Relaxed structures from a DFT study of Sn on Ga's site near the interface of amorphous HfO2 on amorphous InGaZnO4

They can include metastable forms and reference structures, such as a clean host or a free molecule. Learned potentials proposed many of the starting structures, and made any amorphous part.

A periodic cell (Ga19Hf40In20O160SnZn20, charge +1), relaxed in r2SCAN:
260
Lattice="11 0 0 0 11 0 0 0 26.3517" pbc="T T T"
O 7.831 1.06 0.077
O 6.002 8.414 0.122
In 1.678 9.329 0.238
O 4.337 5.721 0.436
O 5.141 0.1 0.468
Ga 0.818 4.348 0.718
O 3.392 8.283 0.671
In 9.5 2.164 0.905
O 10.327 5.606 0.897
Zn 5.184 2.034 1.002
O 0.173 7.969 1.131
O 7.595 9.782 1.543
Zn 6.954 7.542 1.611
O 7.146 5.459 1.704
In 4.792 9.581 1.821
In 1.84 1.053 1.901
In 9.655 9.553 1.889
O 0.698 10.303 1.863
O 0.695 2.846 1.982
O 1.804 5.373 1.981
Zn 7.226 0.603 2.071
O 3.61 2.166 2.201
In 3.6 6.614 2.2
Ga 8.957 5.534 2.267
O 8.753 7.474 2.347
O 6.562 2.425 2.377
Ga 0.619 6.775 2.483
O 9.213 0.877 2.672
O 9.18 3.679 2.668
O 5.318 7.762 2.789
O 3.158 10.467 2.84
Zn 2.896 3.795 2.871
Zn 6.159 4.224 2.879
O 1.957 7.83 3.138
O 4.477 4.882 3.447
O 5.81 10.862 3.402
Ga 1.577 9.621 3.575
Zn 4.204 0.96 3.715
O 10.436 5.942 3.663
Zn 8.09 2.451 3.834
In 0.056 3.841 3.804
O 10.296 9.299 3.962
O 1.171 0.633 4.106
In 10.156 0.379 4.629
O 1.955 4.003 4.575
O 7.666 5.987 4.553
In 9.112 7.601 4.582
In 5.772 7.166 4.731
Ga 6.797 10.379 4.85
O 3.642 6.791 4.961
O 7.261 8.653 5.016
O 6.775 3.273 5.068
O 8.139 0.686 5.228
O 10.206 2.648 5.258
O 3.715 1.754 5.403
O 2.017 9.437 5.428
In 3.649 4.76 5.512
Ga 7.277 4.815 5.925
In 1.975 0.645 6.07
Zn 5.41 2.181 6.084
Ga 2.949 8.009 6.091
O 5.924 0.119 6.316
O 5.624 5.588 6.295
O 9.881 7.512 6.566
O 10.942 10.709 6.564
O 4.707 8.498 6.668
Zn 0.342 8.781 6.83
Ga 10.645 3.11 6.99
Ga 7.736 1.041 7.058
Ga 4.79 10.174 7.412
O 3.264 4.395 7.524
O 8.316 4.93 7.456
O 1.828 7.477 7.453
O 0.989 1.923 7.621
O 0.027 4.815 7.56
Zn 5.502 6.988 7.638
O 6.479 2.274 7.714
O 3.049 10.72 7.688
O 9.203 2.201 7.797
Ga 9.709 6.164 7.781
Zn 1.76 5.586 8.021
O 8.403 10.654 8.058
In 10.352 0.413 8.472
O 7.136 7.297 8.623
In 7.848 3.476 8.967
O 5.651 10.406 9.005
Zn 2.151 2.098 9.095
O 4.499 6.332 9.145
In 7.411 9.226 9.144
O 0.491 9.541 9.066
Ga 4.23 4.39 9.166
Ga 2.332 9.881 9.2
Zn 5.593 1.343 9.431
O 4.006 2.526 9.49
O 10.085 6.787 9.541
O 3.674 8.786 9.807
O 6.069 4.386 9.921
O 2.414 5.27 9.993
O 2.337 0.299 10.346
O 7.224 1.918 10.307
In 6.253 6.486 10.411
Ga 3.185 7.009 10.373
O 10.137 1.018 10.454
O 8.935 9.419 10.616
O 8.943 4.044 10.739
Sn 10.785 8.486 10.684
O 1.472 2.586 10.893
Ga 4.748 9.756 11.027
Ga 9.602 5.817 11.108
O 1.646 7.798 11.119
O 6.301 8.69 11.099
In 8.325 0.529 11.337
O 5.178 0.488 11.399
Zn 0.765 0.68 11.468
Ga 1.791 4.267 11.492
In 3.543 1.728 11.57
Zn 6.931 3.326 11.713
O 7.867 6.303 11.651
O 4.484 6.641 11.827
O 3.607 3.832 11.944
O 0.131 5.023 11.927
O 10.051 7.43 12.254
In 9.933 3.096 12.398
In 8.116 8.44 12.44
O 0.452 9.78 12.363
O 3.731 9.203 12.664
Ga 4.487 5.101 12.832
O 8.072 2.078 12.896
Ga 1.868 8.569 12.881
O 6.173 4.392 13.136
O 8.278 10.464 13.124
O 0.012 1.476 13.176
Zn 5.21 7.969 13.32
O 2.935 0.926 13.399
O 1.513 3.816 13.548
Zn 7.694 5.753 13.621
O 1.905 6.789 13.627
Zn 10.324 10.643 13.753
O 9.485 4.583 13.893
O 6.968 7.57 13.864
Hf 0.47 5.422 14.113
Zn 3.492 10.291 14.357
Hf 1.65 2.007 14.475
O 4.258 5.536 14.633
Hf 7.691 0.982 14.712
O 1.933 8.954 14.834
O 5.883 2.276 15.127
O 4.615 8.27 15.191
O 9.365 0.031 15.378
Hf 5.663 4.244 15.374
Hf 2.984 7.099 15.41
O 7.35 5.206 15.534
O 0.976 0.378 15.668
O 10.338 6.038 15.744
O 8.675 2.424 15.781
O 3.106 2.67 15.8
O 0.338 2.919 15.796
O 6.459 10.806 15.752
O 1.761 5.444 15.927
Hf 9.163 4.38 16.12
O 3.913 10.655 16.18
Hf 4.685 1.398 16.568
Hf 10.308 1.329 16.681
Hf 5.688 9.168 16.711
Hf 1.104 9.663 16.794
O 7.35 8.088 16.99
O 2.208 7.798 17.161
O 10.63 8.207 17.158
O 5.411 4.314 17.316
Hf 1.846 3.463 17.358
Hf 0.518 6.376 17.446
O 10.813 4.324 17.6
O 4.874 7.418 17.767
O 10.452 10.605 17.85
O 8.261 4.769 17.877
O 5.898 1.514 18.106
Hf 6.64 6.203 18.135
Hf 8.909 8.779 18.176
O 1.028 1.902 18.298
O 9.325 2.011 18.338
O 3.48 2.374 18.267
O 2.252 10.242 18.264
O 2.046 5.185 18.572
O 5.121 9.883 18.602
O 7.919 10.456 18.634
Hf 3.478 8.514 19.019
Hf 5.206 3.287 19.196
O 8.003 7.232 19.236
Hf 9.742 3.846 19.288
O 10.517 6.129 19.295
Hf 2.508 0.868 19.611
Hf 9.557 0.466 19.662
O 5.722 5.388 19.678
O 1.595 7.81 19.717
Hf 6.246 0.241 19.809
O 9.901 8.9 19.997
O 6.807 2.595 20.217
O 4.51 1.296 20.362
Hf 1.316 5.795 20.386
O 0.447 0.218 20.54
O 8.533 4.835 20.494
O 2.926 9.985 20.588
O 0.376 4.027 20.652
O 4.203 7.642 20.662
O 9.611 2.264 20.794
O 4.115 3.861 20.799
Hf 9.192 6.727 20.906
O 8.036 0.215 20.99
Hf 0.71 9.167 21.049
O 2.208 2.019 21.303
O 5.931 9.925 21.487
Hf 4.608 5.754 21.599
Hf 7.533 3.588 21.793
O 0.09 7.016 21.76
Hf 0.327 2.26 21.865
O 7.87 7.84 21.9
O 2.488 5.954 21.988
Hf 4.072 2.353 22.311
O 6.442 5.232 22.274
Hf 4.105 9.248 22.257
Hf 7.84 9.795 22.435
O 2.012 8.71 22.589
O 10.037 9.581 22.561
O 3.969 0.247 22.833
O 8.871 5.571 22.845
O 6.105 2.46 22.891
O 5.022 7.402 23.094
O 4.083 4.307 23.213
O 8.666 2.874 23.323
O 0.558 0.827 23.434
O 0.36 3.417 23.507
Hf 1.47 6.982 23.46
Hf 7.191 6.722 23.566
O 8.465 0.094 24.047
O 7.188 8.757 24.139
O 3.199 2.132 24.282
Hf 9.627 4.427 24.378
Hf 10.356 10.427 24.383
O 3.899 9.284 24.505
O 6.071 0.312 24.564
Hf 7.233 2.018 24.611
O 0.037 6.03 24.599
O 2.895 6.36 24.709
Hf 4.073 0.258 24.866
O 5.836 5.845 24.885
O 0.564 8.632 24.887
Hf 1.15 2.077 24.988
Hf 3.945 4.362 25.178
O 8.447 6.348 25.249
Hf 4.531 7.436 25.315
O 5.507 3.065 25.73
O 8.174 3.624 25.656
Hf 7.226 10.031 25.797
O 10.753 0.811 25.917
O 10.692 3.345 25.922
Hf 10.107 7.281 25.878
O 9.257 9.248 25.915
O 2.206 3.697 26.01
O 2.333 0.395 26.115
Zn 6.799 4.866 26.259

A periodic cell (Ga19Hf40In20O160SnZn20, charge +1), relaxed in r2SCAN:
260
Lattice="11 0 0 0 11 0 0 0 26.3517" pbc="T T T"
O 7.879 1.048 0.054
O 6.061 8.409 0.103
In 1.728 9.324 0.226
O 4.392 5.719 0.438
O 5.183 0.101 0.464
Ga 0.894 4.351 0.71
O 3.444 8.279 0.669
In 9.541 2.18 0.874
O 10.402 5.62 0.902
Zn 5.238 2.038 0.982
O 0.215 7.984 1.116
O 7.647 9.785 1.53
Zn 7.001 7.54 1.599
O 7.204 5.46 1.681
In 4.842 9.583 1.815
In 1.899 1.06 1.894
In 9.711 9.572 1.86
O 0.756 10.313 1.853
Zn 7.275 0.615 2.042
O 0.77 2.861 1.982
O 1.86 5.378 1.988
O 3.67 2.177 2.191
Ga 9.012 5.541 2.248
In 3.65 6.619 2.2
O 8.803 7.481 2.328
O 6.619 2.445 2.356
Ga 0.662 6.783 2.463
O 9.259 0.894 2.643
O 9.238 3.69 2.642
Zn 6.182 4.243 2.838
O 5.372 7.769 2.784
O 3.212 10.47 2.841
Zn 2.957 3.793 2.898
O 1.995 7.84 3.132
O 5.866 10.881 3.382
O 4.523 4.902 3.465
Ga 1.623 9.632 3.568
Zn 4.258 0.967 3.7
O 10.48 5.958 3.656
Zn 8.137 2.485 3.815
In 0.118 3.868 3.781
O 10.348 9.327 3.94
O 1.229 0.664 4.086
O 7.695 6.019 4.546
In 9.149 7.631 4.538
In 10.204 0.422 4.582
O 2.006 4.022 4.596
In 5.814 7.201 4.744
Ga 6.868 10.409 4.82
O 3.694 6.836 4.959
O 7.309 8.68 5.001
O 6.821 3.29 5.058
O 8.195 0.71 5.223
O 10.232 2.697 5.226
O 3.762 1.78 5.377
O 2.065 9.463 5.431
In 3.673 4.817 5.546
Ga 7.302 4.84 5.902
Zn 5.451 2.214 6.048
In 2.023 0.701 6.057
Ga 3.009 8.041 6.11
O 5.991 0.139 6.293
O 5.66 5.615 6.319
O 9.925 7.574 6.516
O 10.986 10.778 6.501
O 4.768 8.504 6.707
Zn 0.412 8.838 6.744
Ga 10.648 3.16 6.96
Ga 7.739 1.033 7.062
O 8.352 4.955 7.428
O 1.846 7.5 7.422
Ga 4.876 10.198 7.403
O 1.011 1.998 7.601
O 3.289 4.512 7.577
O 0.055 4.855 7.559
O 6.466 2.286 7.708
Ga 9.741 6.204 7.683
Zn 5.571 6.988 7.7
O 3.15 10.793 7.656
O 9.2 2.234 7.754
Zn 1.775 5.666 8.084
O 8.442 10.657 8.076
In 10.398 0.485 8.389
O 7.219 7.291 8.666
In 7.813 3.494 8.928
O 0.63 9.634 8.9
O 5.693 10.453 9.011
Zn 2.072 2.309 9.142
Ga 4.224 4.54 9.243
O 4.547 6.453 9.244
In 7.45 9.24 9.188
Ga 2.451 10.061 9.205
Zn 5.527 1.412 9.438
O 10.21 6.84 9.457
O 3.968 2.69 9.575
O 6.111 4.479 10.01
O 3.642 8.908 9.972
O 2.452 5.378 10.105
O 2.247 0.499 10.28
O 7.214 1.951 10.266
O 10.136 0.893 10.383
Sn 10.892 8.62 10.439
In 6.348 6.587 10.534
Ga 3.221 7.123 10.521
O 9.021 3.985 10.621
O 9.031 9.217 10.664
Ga 9.636 5.705 10.825
O 1.334 2.759 10.917
O 6.423 8.756 11.074
Ga 4.88 9.845 11.118
O 1.526 7.804 11.187
In 8.34 0.604 11.323
O 5.114 0.661 11.34
Zn 0.726 0.74 11.517
In 3.448 1.844 11.591
Ga 1.701 4.405 11.615
O 8.168 6.45 11.641
Zn 6.794 3.301 11.704
O 0.031 5.234 11.91
O 4.561 6.71 11.891
O 3.442 3.893 12.211
O 0.249 9.811 12.272
In 9.879 3.196 12.466
In 8.406 8.415 12.612
O 4.142 9.379 12.759
O 7.948 2.114 12.876
Ga 4.469 5.187 12.898
O 8.116 10.482 13.03
O 10.772 1.462 13.142
O 6.178 4.468 13.136
Ga 1.114 8.273 13.058
O 2.593 0.962 13.27
O 10.376 7.489 13.296
O 2.008 6.614 13.513
Zn 5.379 8.146 13.456
O 1.067 3.828 13.587
Zn 7.726 5.731 13.725
Zn 10.211 10.675 13.823
O 7.086 7.54 13.878
O 9.361 4.577 13.967
Hf 0.212 5.668 14.135
Zn 3.299 10.309 14.169
Hf 1.419 2.049 14.484
Hf 7.397 0.946 14.621
O 4.274 5.496 14.728
O 1.833 8.829 14.727
O 5.628 2.222 15.059
Hf 2.979 7.067 15.315
O 4.649 8.213 15.312
O 0.612 0.24 15.43
Hf 5.665 4.195 15.415
O 8.942 10.845 15.36
O 8.395 2.329 15.713
O 7.338 5.16 15.675
O 6.057 10.794 15.7
O 2.861 2.591 15.822
O 0.062 2.736 15.919
O 1.633 5.571 15.856
O 10.181 5.984 15.893
O 3.293 10.735 16.044
Hf 9.176 4.227 16.205
Hf 9.968 1.109 16.549
Hf 4.513 1.232 16.527
Hf 1.274 9.716 16.72
Hf 5.829 9 16.76
O 7.502 8.005 16.921
O 2.359 7.826 17.134
O 10.776 8.227 17.116
O 5.364 4.249 17.336
Hf 1.759 3.345 17.471
Hf 0.572 6.382 17.455
O 10.866 4.309 17.64
O 10.503 10.586 17.795
O 5.065 7.369 17.882
O 5.851 1.445 18.022
O 8.297 4.587 17.961
Hf 6.741 6.082 18.149
Hf 9.024 8.72 18.137
O 3.464 2.255 18.241
O 9.328 1.949 18.283
O 2.239 10.246 18.339
O 5.096 9.896 18.491
O 7.96 10.382 18.527
O 2.098 5.123 18.555
O 1.024 1.984 18.664
Hf 3.535 8.478 19.01
Hf 5.208 3.186 19.153
O 8.11 7.158 19.201
Hf 9.827 3.742 19.307
O 10.58 6.11 19.313
Hf 9.677 0.389 19.631
Hf 6.311 0.229 19.733
Hf 2.553 0.826 19.674
O 5.839 5.265 19.695
O 1.659 7.753 19.684
O 9.979 8.949 19.955
O 6.839 2.475 20.152
O 4.555 1.256 20.353
Hf 1.381 5.749 20.38
O 8.638 4.748 20.543
O 0.523 0.152 20.6
O 4.265 7.574 20.643
O 3.003 9.907 20.599
O 0.416 4.018 20.722
O 9.696 2.168 20.753
O 4.157 3.812 20.785
O 8.107 0.146 20.898
Hf 9.255 6.66 20.921
Hf 0.791 9.108 21.035
O 2.27 1.98 21.373
O 5.983 9.908 21.426
Hf 4.673 5.703 21.587
Hf 7.515 3.52 21.728
O 0.16 7.011 21.744
O 7.907 7.818 21.847
Hf 0.382 2.216 21.865
O 2.549 5.918 21.986
Hf 4.184 9.212 22.246
Hf 4.118 2.318 22.317
O 6.517 5.194 22.277
Hf 7.902 9.768 22.383
O 2.083 8.675 22.592
O 10.075 9.545 22.557
O 4.032 0.21 22.828
O 6.15 2.401 22.867
O 8.965 5.65 22.863
O 5.093 7.377 23.082
O 4.155 4.278 23.208
O 8.694 2.899 23.253
O 0.616 0.804 23.445
O 0.399 3.384 23.509
Hf 1.536 6.954 23.453
Hf 7.25 6.72 23.552
O 8.515 0.109 24.001
O 7.259 8.753 24.107
O 3.257 2.103 24.283
Hf 9.698 4.409 24.335
Hf 10.399 10.414 24.363
O 3.959 9.257 24.504
O 6.122 0.294 24.561
Hf 7.297 1.992 24.579
O 0.098 6.013 24.599
O 2.96 6.336 24.701
Hf 4.124 0.232 24.86
O 5.894 5.831 24.878
O 0.615 8.622 24.877
Hf 1.206 2.063 24.994
Hf 4.021 4.351 25.176
O 8.485 6.339 25.27
Hf 4.586 7.419 25.315
O 8.258 3.59 25.623
O 5.582 3.054 25.707
Hf 7.28 10.018 25.779
O 10.79 0.814 25.91
O 10.761 3.359 25.92
Hf 10.159 7.271 25.863
O 9.305 9.248 25.896
O 2.278 3.685 26.005
O 2.381 0.385 26.109
Zn 6.913 4.871 26.222

A periodic cell (Ga19Hf40In20O160SnZn20, net moment 1 μB), relaxed in r2SCAN:
260
Lattice="11 0 0 0 11 0 0 0 26.3517" pbc="T T T"
O 7.875 1.051 0.049
O 6.056 8.406 0.102
In 1.724 9.321 0.233
O 4.381 5.72 0.435
O 5.173 0.102 0.458
Ga 0.88 4.354 0.712
O 3.441 8.277 0.668
In 9.531 2.184 0.883
O 10.38 5.612 0.89
Zn 5.233 2.042 0.992
O 0.213 7.977 1.115
O 7.629 9.793 1.527
Zn 6.987 7.532 1.606
O 7.187 5.453 1.697
In 4.837 9.586 1.816
O 0.747 10.312 1.843
In 1.883 1.062 1.899
In 9.699 9.583 1.86
Zn 7.272 0.621 2.049
O 0.754 2.862 1.978
O 1.847 5.383 1.982
O 3.657 2.177 2.186
Ga 9 5.541 2.245
In 3.647 6.614 2.211
O 6.627 2.449 2.341
O 8.796 7.486 2.31
Ga 0.659 6.788 2.471
O 9.264 0.875 2.629
O 9.228 3.686 2.643
O 5.363 7.775 2.787
O 3.2 10.47 2.832
Zn 2.951 3.79 2.908
Zn 6.194 4.236 2.909
O 1.991 7.848 3.128
O 5.848 10.889 3.375
O 4.505 4.907 3.46
O 10.465 5.96 3.646
Ga 1.611 9.637 3.573
Zn 4.236 0.965 3.705
Zn 8.138 2.483 3.833
In 0.106 3.871 3.785
O 10.344 9.328 3.93
O 1.22 0.665 4.079
O 7.674 6.038 4.537
In 9.138 7.639 4.533
In 10.195 0.42 4.588
O 1.992 4.034 4.593
In 5.796 7.232 4.761
Ga 6.853 10.429 4.816
O 6.775 3.331 5.009
O 3.674 6.845 4.956
O 7.305 8.703 4.985
O 8.173 0.744 5.201
O 10.214 2.691 5.219
O 3.739 1.79 5.368
O 2.059 9.474 5.43
In 3.659 4.828 5.553
Ga 7.28 4.858 5.895
Zn 5.426 2.231 6.047
In 2.007 0.704 6.065
Ga 2.993 8.048 6.115
O 5.973 0.156 6.283
O 5.645 5.639 6.32
O 9.919 7.578 6.501
O 10.971 10.789 6.503
O 4.761 8.514 6.693
Zn 0.393 8.85 6.774
Ga 10.639 3.16 6.955
Ga 7.732 1.048 7.059
O 8.339 4.953 7.408
O 1.836 7.511 7.43
Ga 4.866 10.209 7.4
O 0.054 4.86 7.523
O 1.001 2.003 7.606
O 3.279 4.526 7.585
O 6.46 2.31 7.685
Ga 9.729 6.2 7.664
Zn 5.556 7.004 7.714
O 3.141 10.803 7.66
O 9.19 2.244 7.754
O 8.438 10.66 8.044
Zn 1.758 5.674 8.097
In 10.381 0.495 8.411
O 7.211 7.306 8.666
In 7.801 3.511 8.927
O 0.618 9.652 8.899
O 5.689 10.472 9.001
Zn 2.057 2.311 9.153
In 7.443 9.258 9.195
Ga 2.441 10.066 9.212
Ga 4.21 4.548 9.255
O 4.536 6.463 9.256
Zn 5.513 1.421 9.433
O 10.197 6.818 9.429
O 3.957 2.692 9.571
O 6.098 4.49 10.022
O 3.646 8.92 9.969
O 2.442 5.385 10.117
O 2.234 0.499 10.297
O 7.196 1.966 10.26
O 10.108 0.955 10.405
Sn 10.875 8.604 10.432
In 6.351 6.598 10.537
Ga 3.22 7.136 10.539
O 9.007 3.996 10.623
O 9.01 9.291 10.677
Ga 9.638 5.71 10.821
O 1.338 2.76 10.938
O 6.406 8.755 11.084
Ga 4.871 9.849 11.126
O 1.55 7.837 11.213
In 8.292 0.57 11.307
O 5.114 0.663 11.345
Zn 0.698 0.734 11.519
In 3.442 1.841 11.593
Ga 1.705 4.409 11.632
Zn 6.781 3.3 11.704
O 8.178 6.465 11.65
O 0.025 5.233 11.92
O 4.566 6.716 11.908
O 3.463 3.896 12.199
O 0.242 9.835 12.321
In 9.855 3.182 12.445
In 8.434 8.426 12.627
O 4.142 9.383 12.773
O 7.938 2.108 12.875
Ga 4.478 5.188 12.903
Ga 1.115 8.29 13.071
O 8.1 10.49 13.065
O 10.786 1.487 13.174
O 6.189 4.469 13.153
O 2.624 0.976 13.302
O 10.39 7.492 13.352
Zn 5.395 8.148 13.443
O 2.013 6.625 13.534
O 1.118 3.856 13.595
Zn 7.742 5.739 13.716
Zn 10.21 10.688 13.829
O 7.101 7.548 13.886
O 9.374 4.568 13.975
Hf 0.216 5.672 14.139
Zn 3.304 10.313 14.182
Hf 1.43 2.072 14.477
Hf 7.415 0.943 14.624
O 4.276 5.489 14.737
O 1.842 8.837 14.75
O 5.644 2.225 15.068
Hf 2.986 7.066 15.321
O 4.661 8.205 15.312
Hf 5.679 4.199 15.411
O 8.968 10.855 15.38
O 0.643 0.262 15.467
O 8.419 2.334 15.716
O 7.348 5.17 15.681
O 6.075 10.8 15.715
O 2.876 2.592 15.836
O 0.084 2.758 15.928
O 1.645 5.569 15.878
O 10.191 5.987 15.905
O 3.329 10.722 16.067
Hf 9.183 4.234 16.204
Hf 4.52 1.242 16.53
Hf 9.995 1.123 16.558
Hf 1.279 9.718 16.724
Hf 5.822 9.008 16.756
O 7.499 8.02 16.926
O 2.365 7.827 17.147
O 10.78 8.234 17.125
O 5.376 4.253 17.339
Hf 1.763 3.352 17.47
Hf 0.577 6.386 17.46
O 10.87 4.314 17.654
O 10.496 10.587 17.812
O 5.064 7.372 17.888
O 5.852 1.449 18.033
O 8.299 4.592 17.965
Hf 6.738 6.086 18.146
Hf 9.024 8.73 18.138
O 9.33 1.957 18.291
O 3.467 2.265 18.253
O 2.241 10.247 18.348
O 5.1 9.895 18.505
O 7.96 10.389 18.544
O 2.102 5.127 18.569
O 1.028 1.978 18.655
Hf 3.534 8.482 19.012
Hf 5.21 3.195 19.156
O 8.108 7.163 19.198
Hf 9.82 3.753 19.309
O 10.579 6.114 19.321
Hf 9.667 0.4 19.636
Hf 6.306 0.231 19.74
Hf 2.55 0.832 19.675
O 5.836 5.274 19.697
O 1.656 7.758 19.692
O 9.973 8.934 19.965
O 6.839 2.486 20.159
O 4.554 1.259 20.361
Hf 1.378 5.752 20.385
O 8.632 4.759 20.546
O 0.514 0.156 20.602
O 4.261 7.579 20.649
O 2.997 9.912 20.606
O 0.414 4.02 20.725
O 9.687 2.179 20.762
O 4.156 3.817 20.788
O 8.102 0.154 20.909
Hf 9.252 6.673 20.919
Hf 0.787 9.112 21.039
O 2.265 1.985 21.375
O 5.979 9.909 21.434
Hf 4.669 5.708 21.589
Hf 7.518 3.526 21.735
O 0.155 7.014 21.752
Hf 0.377 2.223 21.87
O 7.9 7.82 21.851
O 2.546 5.924 21.991
Hf 4.115 2.322 22.319
O 6.511 5.196 22.281
Hf 4.178 9.216 22.251
Hf 7.897 9.77 22.389
O 2.076 8.68 22.598
O 10.07 9.547 22.561
O 4.025 0.214 22.831
O 6.146 2.407 22.868
O 8.958 5.649 22.864
O 5.087 7.378 23.086
O 4.149 4.282 23.21
O 8.691 2.902 23.263
O 0.61 0.806 23.445
O 0.392 3.389 23.512
Hf 1.527 6.959 23.458
Hf 7.245 6.72 23.558
O 8.51 0.11 24.002
O 7.253 8.755 24.11
O 3.251 2.109 24.285
Hf 9.685 4.418 24.347
Hf 10.393 10.416 24.368
O 3.955 9.26 24.504
O 6.115 0.299 24.558
Hf 7.29 1.996 24.584
O 0.09 6.018 24.603
O 2.952 6.337 24.701
Hf 4.115 0.235 24.864
O 5.89 5.831 24.883
O 0.608 8.625 24.88
Hf 1.196 2.064 24.997
Hf 4.007 4.352 25.178
O 8.48 6.341 25.266
Hf 4.581 7.418 25.32
O 8.241 3.6 25.628
O 5.571 3.058 25.71
Hf 7.269 10.022 25.782
O 10.78 0.815 25.908
O 10.749 3.356 25.919
Hf 10.149 7.274 25.87
O 9.297 9.252 25.899
O 2.263 3.689 26.002
O 2.37 0.387 26.104
Zn 6.877 4.856 26.247
